Relaxed structures from a DFT study of O on Si's site at the coherent twin boundary on (111) in SiC (F-43m)

They can include metastable forms and reference structures, such as a clean host or a free molecule. Learned potentials proposed many of the starting structures, and made any amorphous part.

A guest at one site (C168OSi167), relaxed in r2SCAN:
336
Lattice="9.2414 -5.3355 0 0 10.671 0 0 0 35.2273" pbc="T T T"
Si 7.674 2.662 0.031
Si 1.567 7.997 0.031
O 0 10.294 0.268
C 0 10.507 1.803
C 7.703 -2.695 1.861
C 3.082 -0.024 1.877
C 6.159 -0.027 1.882
C 1.538 2.641 1.861
C 4.616 2.645 1.88
C 7.68 2.622 1.903
C 0 5.314 1.88
C 3.082 5.309 1.882
C 6.159 5.312 1.877
C 1.561 7.957 1.903
C 4.625 7.98 1.88
Si 0 1.711 2.415
Si 4.622 -0.915 2.506
Si 7.704 -0.918 2.502
Si 6.146 1.742 2.518
Si 3.076 1.753 2.5
Si 1.537 4.418 2.502
Si 4.619 4.42 2.506
Si 7.673 4.389 2.507
Si 0 7.084 2.515
Si 3.095 7.078 2.518
Si 6.165 7.089 2.5
Si 1.568 9.725 2.507
C 0 1.716 4.335
C 4.619 -0.917 4.394
C 7.701 -0.922 4.387
C 6.156 1.746 4.401
C 3.078 1.751 4.389
C 1.54 4.414 4.387
C 4.622 4.418 4.394
C 7.7 4.414 4.391
C 0 7.084 4.398
C 3.085 7.082 4.401
C 6.163 7.087 4.389
C 1.541 9.75 4.391
Si 6.161 -1.807 5.018
Si 1.54 0.856 5.006
Si 4.616 0.86 5.023
Si 7.7 0.857 5.021
Si 0 3.511 4.992
Si 3.08 3.528 5.018
Si 6.158 3.526 5.023
Si 1.541 6.193 5.021
Si 4.625 6.196 5.023
Si 7.701 6.192 5.006
Si 0 8.862 5.019
Si 3.083 8.861 5.023
C 6.16 -1.804 6.905
C 1.538 0.864 6.897
C 4.618 0.864 6.908
C 7.7 0.861 6.906
C 0 3.521 6.888
C 3.08 3.532 6.905
C 6.161 3.531 6.907
C 1.54 6.197 6.906
C 4.623 6.199 6.908
C 7.703 6.199 6.897
C 0 8.867 6.905
C 3.08 8.867 6.907
Si 7.701 -2.695 7.533
Si 3.078 -0.024 7.537
Si 6.159 -0.025 7.539
Si 1.54 2.641 7.533
Si 4.62 2.643 7.539
Si 7.702 2.642 7.538
Si 0 5.304 7.531
Si 3.081 5.31 7.539
Si 6.163 5.311 7.537
Si 1.539 7.977 7.538
Si 4.621 7.979 7.539
Si 0 10.647 7.535
C 7.701 -2.688 9.427
C 3.078 -0.019 9.43
C 6.16 -0.02 9.431
C 1.539 2.648 9.427
C 4.62 2.648 9.431
C 7.701 2.647 9.43
C 0 5.312 9.425
C 3.081 5.316 9.431
C 6.162 5.316 9.43
C 1.539 7.983 9.43
C 4.62 7.984 9.431
C 0 10.651 9.428
Si 6.161 -1.798 10.056
Si 1.539 0.871 10.056
Si 4.62 0.87 10.057
Si 7.701 0.869 10.055
Si 0 3.537 10.055
Si 3.08 3.538 10.056
Si 6.161 3.538 10.057
Si 1.539 6.204 10.055
Si 4.621 6.206 10.057
Si 7.701 6.206 10.056
Si 0 8.874 10.056
Si 3.08 8.874 10.057
C 6.161 -1.793 11.943
C 1.54 0.876 11.943
C 4.62 0.875 11.944
C 7.701 0.875 11.943
C 0 3.543 11.943
C 3.08 3.543 11.943
C 6.161 3.543 11.944
C 1.539 6.21 11.943
C 4.621 6.211 11.944
C 7.701 6.211 11.943
C 0 8.879 11.943
C 3.08 8.879 11.944
Si 4.62 -0.902 12.572
Si 7.701 -0.902 12.572
Si 0 1.766 12.572
Si 3.08 1.766 12.572
Si 6.161 1.765 12.572
Si 1.54 4.433 12.572
Si 4.62 4.433 12.572
Si 7.701 4.434 12.572
Si 0 7.101 12.572
Si 3.08 7.101 12.572
Si 6.161 7.101 12.572
Si 1.54 9.769 12.572
C 4.62 -0.897 14.46
C 7.701 -0.897 14.46
C 0 1.771 14.46
C 3.08 1.771 14.46
C 6.161 1.771 14.46
C 1.54 4.438 14.46
C 4.62 4.438 14.46
C 7.701 4.439 14.46
C 0 7.106 14.46
C 3.08 7.106 14.46
C 6.161 7.106 14.46
C 1.54 9.774 14.46
Si 7.701 -2.675 15.089
Si 3.08 -0.007 15.088
Si 6.161 -0.007 15.088
Si 1.54 2.661 15.089
Si 4.62 2.661 15.088
Si 7.701 2.661 15.088
Si 0 5.329 15.088
Si 3.08 5.329 15.088
Si 6.161 5.329 15.088
Si 1.54 7.996 15.088
Si 4.62 7.996 15.088
Si 0 10.664 15.089
C 7.701 -2.67 16.976
C 3.08 -0.002 16.976
C 6.161 -0.002 16.976
C 1.54 2.666 16.976
C 4.62 2.666 16.976
C 7.701 2.666 16.976
C 0 5.334 16.976
C 3.08 5.334 16.976
C 6.161 5.334 16.976
C 1.54 8.001 16.976
C 4.62 8.001 16.976
C 0 10.669 16.976
Si 7.701 -4.447 17.605
Si 3.08 -1.779 17.605
Si 6.161 -1.779 17.605
Si 1.54 0.888 17.605
Si 4.62 0.888 17.605
Si 7.701 0.888 17.605
Si 0 3.556 17.605
Si 3.08 3.556 17.605
Si 6.161 3.556 17.605
Si 1.54 6.224 17.605
Si 4.62 6.224 17.605
Si 0 8.892 17.605
C 7.701 -4.442 19.492
C 3.08 -1.774 19.492
C 6.161 -1.774 19.492
C 1.54 0.894 19.492
C 4.62 0.894 19.492
C 7.701 0.894 19.492
C 0 3.561 19.492
C 3.08 3.561 19.492
C 6.161 3.561 19.492
C 1.54 6.229 19.492
C 4.621 6.229 19.492
C 0 8.897 19.492
Si 6.161 -3.552 20.121
Si 1.54 -0.884 20.121
Si 4.621 -0.884 20.121
Si 7.701 -0.884 20.121
Si 0 1.784 20.121
Si 3.08 1.784 20.121
Si 6.161 1.784 20.121
Si 1.54 4.452 20.121
Si 4.62 4.452 20.121
Si 7.701 4.451 20.121
Si 0 7.119 20.121
Si 3.08 7.119 20.121
C 6.161 -3.546 22.009
C 1.54 -0.879 22.008
C 4.621 -0.879 22.009
C 7.701 -0.879 22.009
C 0 1.789 22.009
C 3.08 1.789 22.009
C 6.161 1.789 22.008
C 1.54 4.457 22.009
C 4.62 4.457 22.009
C 7.701 4.456 22.008
C 0 7.124 22.008
C 3.08 7.124 22.008
Si 4.62 -2.656 22.637
Si 7.701 -2.656 22.637
Si 0 0.011 22.637
Si 3.08 0.011 22.636
Si 6.161 0.012 22.637
Si 1.54 2.679 22.637
Si 4.621 2.679 22.637
Si 7.701 2.679 22.637
Si 0 5.347 22.637
Si 3.08 5.347 22.637
Si 6.161 5.347 22.636
Si 1.54 8.014 22.637
C 4.62 -2.651 24.524
C 7.702 -2.651 24.524
C 0 0.016 24.524
C 3.08 0.016 24.523
C 6.161 0.017 24.524
C 1.54 2.685 24.524
C 4.621 2.684 24.524
C 7.702 2.684 24.524
C 0 5.353 24.524
C 3.08 5.352 24.524
C 6.161 5.352 24.523
C 1.54 8.019 24.524
Si 7.702 -4.429 25.157
Si 3.079 -1.761 25.156
Si 6.161 -1.761 25.156
Si 1.54 0.907 25.157
Si 4.62 0.906 25.157
Si 7.701 0.907 25.159
Si 0 3.577 25.158
Si 3.081 3.575 25.156
Si 6.162 3.574 25.156
Si 1.54 6.242 25.159
Si 4.621 6.242 25.157
Si 0 8.91 25.158
C 7.702 -4.423 27.049
C 3.077 -1.756 27.048
C 6.16 -1.756 27.048
C 1.539 0.913 27.049
C 4.62 0.911 27.049
C 3.082 3.58 27.048
C 6.164 3.579 27.048
C 4.622 6.246 27.049
C 7.701 0.913 27.053
C 0 3.585 27.052
C 1.54 6.248 27.053
C 0 8.915 27.051
Si 4.618 -2.644 27.672
Si 7.701 -2.642 27.674
Si 0 0.023 27.677
Si 3.078 0.022 27.676
Si 6.16 0.023 27.677
Si 1.54 2.693 27.674
Si 4.623 2.692 27.672
Si 7.703 2.691 27.681
Si 0 5.365 27.685
Si 3.082 5.358 27.677
Si 6.163 5.358 27.676
Si 1.539 8.027 27.681
C 4.615 -2.639 29.555
C 7.701 -2.637 29.559
C 0 0.027 29.564
C 3.076 0.027 29.563
C 6.159 0.027 29.564
C 1.541 2.699 29.559
C 4.627 2.697 29.555
C 7.703 2.697 29.571
C 0 5.375 29.58
C 3.082 5.362 29.564
C 6.165 5.362 29.563
C 1.539 8.032 29.571
Si 6.155 -3.525 30.178
Si 1.536 -0.862 30.199
Si 4.617 -0.862 30.19
Si 7.7 -0.859 30.194
Si 0 1.809 30.185
Si 3.086 1.811 30.178
Si 6.162 1.806 30.193
Si 1.541 4.476 30.194
Si 4.625 4.473 30.19
Si 7.705 4.474 30.199
Si 3.08 7.141 30.193
Si 0 7.159 30.22
C 6.147 -3.518 32.054
C 1.538 -0.855 32.093
C 4.614 -0.861 32.077
C 7.701 -0.857 32.081
C 0 1.81 32.068
C 3.094 1.818 32.054
C 6.164 1.806 32.08
C 1.54 4.479 32.081
C 4.627 4.475 32.077
C 7.703 4.48 32.093
C 3.077 7.142 32.08
C 0 7.177 32.134
Si 7.694 -4.407 32.681
Si 3.078 -1.753 32.712
Si 6.156 -1.749 32.701
Si 1.547 0.928 32.681
Si 4.621 0.917 32.703
Si 7.701 0.921 32.718
Si 0 3.583 32.703
Si 3.085 3.587 32.701
Si 6.163 3.582 32.712
Si 1.54 6.257 32.718
Si 4.62 6.253 32.703
Si 0 8.982 32.784
C 7.493 -4.31 34.498
C 1.748 1.025 34.498
C 3.08 -1.769 34.6
C 6.149 -1.746 34.587
C 4.638 0.906 34.591
C 7.706 0.902 34.601
C 0 3.575 34.589
C 3.092 3.59 34.588
C 6.161 3.566 34.6
C 1.536 6.238 34.601
C 4.603 6.241 34.591
C 0 8.925 34.764
Si 4.624 -2.659 35.219
Si 7.696 -2.639 35.208
Si 3.095 0.005 35.218
Si 6.161 0.015 35.221
Si 1.546 2.697 35.208
Si 4.617 2.676 35.219
Si 0 5.345 35.222
Si 6.146 5.34 35.218
Si 3.08 5.35 35.221

A guest at one site (C168OSi167), relaxed in r2SCAN:
336
Lattice="9.2414 -5.3355 0 0 10.671 0 0 0 35.2273" pbc="T T T"
Si 7.692 -2.647 0.002
Si 1.484 2.587 -0.002
Si 7.744 2.757 -0.002
Si 6.139 5.334 0.002
C 4.627 -2.671 1.879
C 7.699 -2.66 1.887
C 3.084 -0.008 1.877
C 6.165 0.01 1.879
C 1.531 2.651 1.879
C 4.618 2.667 1.879
C 7.711 2.685 1.879
C 0 5.339 1.879
C 3.075 5.327 1.879
C 6.153 5.334 1.887
C 1.55 8.005 1.877
C 9.236 -5.332 2.144
Si 6.164 -3.558 2.513
Si 9.232 -3.542 2.532
Si 1.552 -0.896 2.523
Si 4.627 -0.891 2.508
Si 7.702 -0.883 2.512
Si 3.078 1.77 2.506
Si 6.165 1.787 2.505
Si 1.535 4.439 2.505
Si 4.616 4.443 2.512
Si 7.684 4.448 2.532
Si 0.006 7.121 2.506
Si 3.086 7.11 2.508
C 6.162 -3.557 4.401
C 9.239 -3.543 4.424
C 1.553 -0.896 4.418
C 4.625 -0.891 4.396
C 7.702 -0.884 4.4
C 3.079 1.776 4.394
C 6.162 1.782 4.395
C 1.538 4.444 4.395
C 4.617 4.444 4.4
C 7.688 4.442 4.424
C 0.002 7.117 4.394
C 3.084 7.112 4.396
Si 7.7 -4.445 5.036
Si 3.088 -1.783 5.033
Si 6.164 -1.778 5.026
Si 9.24 -1.771 5.037
Si 1.539 0.888 5.03
Si 4.621 0.889 5.022
Si 7.702 0.894 5.024
Si 3.077 3.555 5.024
Si 6.154 3.555 5.037
Si 1.541 6.225 5.022
Si 4.622 6.223 5.026
Si 0.001 8.894 5.03
C 7.7 -4.445 6.921
C 3.085 -1.781 6.918
C 6.162 -1.778 6.913
C 1.541 0.89 6.917
C 4.621 0.889 6.91
C 7.701 0.892 6.912
C 0 3.563 6.921
C 3.079 3.556 6.912
C 6.156 3.555 6.921
C 1.541 6.225 6.91
C 4.621 6.224 6.913
C 0 8.892 6.917
Si 4.623 -2.669 7.548
Si 7.701 -2.666 7.549
Si 0 0 7.548
Si 3.081 -0.001 7.546
Si 6.161 0.001 7.544
Si 1.539 2.669 7.547
Si 4.618 2.666 7.548
Si 7.7 2.669 7.547
Si 0 5.339 7.548
Si 3.08 5.335 7.544
Si 6.16 5.335 7.549
Si 1.542 8.003 7.546
C 4.622 -2.668 9.439
C 7.701 -2.667 9.44
C 0 0 9.439
C 3.081 0 9.438
C 6.161 0.001 9.437
C 1.54 2.668 9.439
C 4.619 2.667 9.439
C 7.701 2.668 9.439
C 0 5.338 9.439
C 3.08 5.336 9.437
C 6.16 5.335 9.44
C 1.541 8.003 9.438
Si 7.701 -4.446 10.064
Si 3.081 -1.779 10.063
Si 6.161 -1.778 10.064
Si 1.54 0.889 10.063
Si 4.62 0.889 10.064
Si 7.701 0.89 10.064
Si 0 3.558 10.064
Si 3.08 3.557 10.064
Si 6.16 3.557 10.064
Si 1.541 6.225 10.064
Si 4.62 6.225 10.064
Si 0 8.893 10.063
C 3.081 -1.778 11.95
C 1.54 0.89 11.95
C 4.621 0.889 11.95
C 1.54 6.225 11.95
C 0 8.893 11.95
C 7.701 -4.446 11.95
C 6.161 -1.778 11.95
C 7.701 0.89 11.95
C 0 3.558 11.95
C 3.08 3.558 11.95
C 6.16 3.557 11.95
C 4.62 6.225 11.95
Si 6.161 -3.557 12.577
Si 1.54 -0.889 12.577
Si 4.621 -0.889 12.577
Si 7.701 -0.889 12.577
Si 0 1.779 12.577
Si 3.08 1.779 12.577
Si 6.161 1.779 12.577
Si 1.54 4.447 12.577
Si 4.62 4.447 12.577
Si 7.701 4.446 12.577
Si 0 7.114 12.577
Si 3.08 7.114 12.577
C 6.161 -3.557 14.464
C 1.54 -0.889 14.464
C 4.62 -0.889 14.464
C 7.701 -0.889 14.464
C 0 1.779 14.464
C 3.08 1.779 14.464
C 6.161 1.779 14.464
C 1.54 4.447 14.464
C 4.621 4.447 14.464
C 7.701 4.447 14.464
C 0 7.114 14.464
C 3.08 7.114 14.464
Si 4.621 -2.667 15.091
Si 7.701 -2.667 15.091
Si 0 0 15.091
Si 3.08 0 15.091
Si 6.161 0 15.091
Si 1.54 2.668 15.091
Si 4.621 2.668 15.091
Si 7.701 2.668 15.091
Si 0 5.336 15.091
Si 3.08 5.336 15.091
Si 6.161 5.336 15.091
Si 1.54 8.004 15.091
C 4.621 -2.667 16.978
C 7.701 -2.667 16.977
C 0 0 16.977
C 3.08 0 16.978
C 6.161 0 16.978
C 1.54 2.668 16.977
C 4.621 2.668 16.978
C 7.701 2.668 16.977
C 0 5.336 16.978
C 3.08 5.336 16.978
C 6.161 5.336 16.977
C 1.54 8.004 16.978
Si 7.701 -4.446 17.604
Si 3.08 -1.778 17.604
Si 6.161 -1.778 17.604
Si 1.54 0.89 17.604
Si 4.62 0.89 17.604
Si 7.701 0.89 17.604
Si 0 3.557 17.604
Si 3.08 3.557 17.604
Si 6.161 3.557 17.604
Si 1.54 6.225 17.604
Si 4.621 6.225 17.604
Si 0 8.893 17.604
C 7.701 -4.446 19.491
C 3.08 -1.778 19.491
C 6.161 -1.778 19.491
C 1.54 0.89 19.491
C 4.62 0.89 19.491
C 7.701 0.89 19.491
C 0 3.557 19.491
C 3.08 3.557 19.491
C 6.161 3.557 19.491
C 1.54 6.225 19.491
C 4.621 6.225 19.491
C 0 8.893 19.491
Si 6.161 -3.557 20.118
Si 1.54 -0.889 20.118
Si 4.621 -0.889 20.118
Si 7.701 -0.889 20.118
Si 0 1.779 20.118
Si 3.08 1.779 20.118
Si 6.161 1.779 20.118
Si 1.54 4.447 20.118
Si 4.621 4.447 20.118
Si 7.701 4.447 20.118
Si 0 7.114 20.118
Si 3.08 7.114 20.118
C 6.161 -3.557 22.005
C 1.54 -0.889 22.005
C 4.621 -0.889 22.005
C 7.701 -0.889 22.005
C 0 1.779 22.005
C 3.08 1.779 22.005
C 6.161 1.779 22.005
C 1.54 4.447 22.005
C 4.621 4.447 22.005
C 7.701 4.447 22.005
C 0 7.114 22.005
C 3.08 7.114 22.005
Si 4.621 -2.668 22.631
Si 7.701 -2.667 22.631
Si 0 0 22.631
Si 3.08 0.001 22.631
Si 6.161 0 22.631
Si 1.54 2.668 22.631
Si 4.621 2.668 22.631
Si 7.701 2.668 22.631
Si 0 5.336 22.631
Si 3.08 5.336 22.631
Si 6.161 5.336 22.631
Si 1.54 8.003 22.631
C 4.621 -2.668 24.517
C 7.701 -2.667 24.518
C -0.001 0.001 24.517
C 3.081 0.001 24.517
C 6.161 0 24.517
C 1.54 2.669 24.518
C 4.621 2.669 24.517
C 7.701 2.668 24.518
C 0 5.336 24.517
C 3.08 5.335 24.517
C 6.161 5.336 24.518
C 1.54 8.003 24.517
Si 7.7 -4.445 25.149
Si 3.08 -1.778 25.147
Si 6.161 -1.778 25.149
Si 1.54 0.89 25.148
Si 4.622 0.89 25.148
Si 7.701 0.89 25.15
Si 0 3.557 25.15
Si 3.08 3.557 25.15
Si 6.161 3.558 25.15
Si 1.54 6.224 25.148
Si 4.62 6.225 25.149
Si -0.001 8.893 25.148
C 7.7 -4.445 27.042
C 3.079 -1.778 27.037
C 6.16 -1.777 27.042
C 1.54 0.89 27.04
C 4.623 0.891 27.04
C 7.702 0.89 27.042
C 0 3.557 27.042
C 3.081 3.557 27.042
C 6.161 3.558 27.042
C 1.54 6.223 27.04
C 4.62 6.225 27.042
C -0.001 8.893 27.04
Si 4.618 -2.666 27.664
Si 7.7 -2.666 27.668
Si -0.001 0.001 27.663
Si 3.082 0.001 27.66
Si 6.162 0.001 27.668
Si 1.54 2.668 27.667
Si 4.621 2.668 27.668
Si 7.701 2.669 27.667
Si 0 5.336 27.668
Si 3.08 5.335 27.668
Si 6.159 5.336 27.668
Si 1.54 8.001 27.66
C 4.616 -2.665 29.548
C 0 0 29.548
C 3.084 0.002 29.544
C 1.541 8 29.544
C 7.699 -2.666 29.555
C 6.163 0.002 29.556
C 1.539 2.667 29.555
C 4.621 2.668 29.556
C 7.701 2.67 29.554
C 0 5.336 29.556
C 3.08 5.334 29.556
C 6.158 5.337 29.555
Si 6.153 -3.552 30.177
Si 9.239 -3.558 30.18
Si 1.546 -0.892 30.158
Si 4.621 -0.887 30.179
Si 7.702 -0.887 30.187
Si 3.08 1.777 30.178
Si 6.162 1.78 30.185
Si 1.54 4.445 30.185
Si 4.62 4.445 30.187
Si 7.701 4.449 30.179
Si 0.001 7.115 30.178
Si 3.08 7.113 30.179
C 1.556 -0.898 32.031
C 9.239 -3.562 32.068
C 6.146 -3.548 32.056
C 4.623 -0.886 32.067
C 7.704 -0.884 32.077
C 3.079 1.773 32.069
C 6.163 1.782 32.074
C 1.538 4.443 32.074
C 4.618 4.441 32.077
C 7.705 4.451 32.068
C 0.005 7.119 32.069
C 3.079 7.111 32.067
Si 7.691 -4.44 32.688
Si 3.09 -1.784 32.69
Si 6.162 -1.773 32.701
Si 9.24 -1.784 32.703
Si 1.537 0.864 32.659
Si 4.622 0.89 32.698
Si 7.708 0.902 32.702
Si 3.073 3.546 32.702
Si 6.165 3.561 32.703
Si 1.541 6.224 32.698
Si 4.617 6.222 32.701
Si 0.02 8.909 32.659
C 7.485 -4.321 34.512
C 1.521 0.728 34.542
C 0.13 8.99 34.542
C 3.114 -1.797 34.582
C 9.235 -1.787 34.592
C 6.16 -1.745 34.591
C 4.621 0.895 34.586
C 7.733 0.944 34.591
C 3.049 3.503 34.591
C 6.166 3.567 34.592
C 1.536 6.223 34.586
C 4.592 6.209 34.591
O 0.331 -0.191 34.951
Si 4.637 -2.677 35.218
Si 3.107 -0.039 35.221
Si 6.173 0.034 35.22
Si 4.619 2.663 35.221
Si 0.004 5.34 35.221
Si 3.058 5.309 35.22
Si 1.587 8 35.221
